Relaxed crystal structures

SrMn2As2 (P-3m1), relaxed in r2SCAN:
{"group": "P-3m1", "cell": {"a": 4.293, "c": 7.277}, "sites": [["Sr", "1a", 0, 0, 0], ["Mn", "2d", "1/3", "2/3", 0.6168], ["As", "2d", "1/3", "2/3", 0.271]]}

BaMn2As2 (I4/mmm), relaxed in HSE06:
{"group": "I4/mmm", "cell": {"a": 4.219, "c": 13.563}, "sites": [["Ba", "2a", 0, 0, 0], ["Mn", "4d", 0, 0.5, 0.25], ["As", "4e", 0, 0, 0.3619]]}

BaCr2As2 (I4/mmm), relaxed in r2SCAN:
{"group": "I4/mmm", "cell": {"a": 4.176, "c": 12.955}, "sites": [["Ba", "2a", 0, 0, 0], ["Cr", "4d", 0, 0.5, 0.25], ["As", "4e", 0, 0, 0.3596]]}

CaMn2As2 (I4/mmm), relaxed in r2SCAN:
{"group": "I4/mmm", "cell": {"a": 4.004, "c": 12.751}, "sites": [["Ca", "2a", 0, 0, 0], ["Mn", "4d", 0, 0.5, 0.25], ["As", "4e", 0, 0, 0.3704]]}

BaTc2As2 (I4/mmm), relaxed in r2SCAN:
{"group": "I4/mmm", "cell": {"a": 4.047, "c": 13.411}, "sites": [["Ba", "2a", 0, 0, 0], ["Tc", "4d", 0, 0.5, 0.25], ["As", "4e", 0, 0, 0.3577]]}

Ba2MnAs2 (Ibam), relaxed in r2SCAN:
{"group": "Ibam", "cell": {"a": 7.044, "b": 13.524, "c": 6.51}, "sites": [["Ba", "8j", 0.1856, 0.3582, 0], ["Mn", "4a", 0, 0, 0.25], ["As", "8j", 0.2022, 0.1066, 0]]}
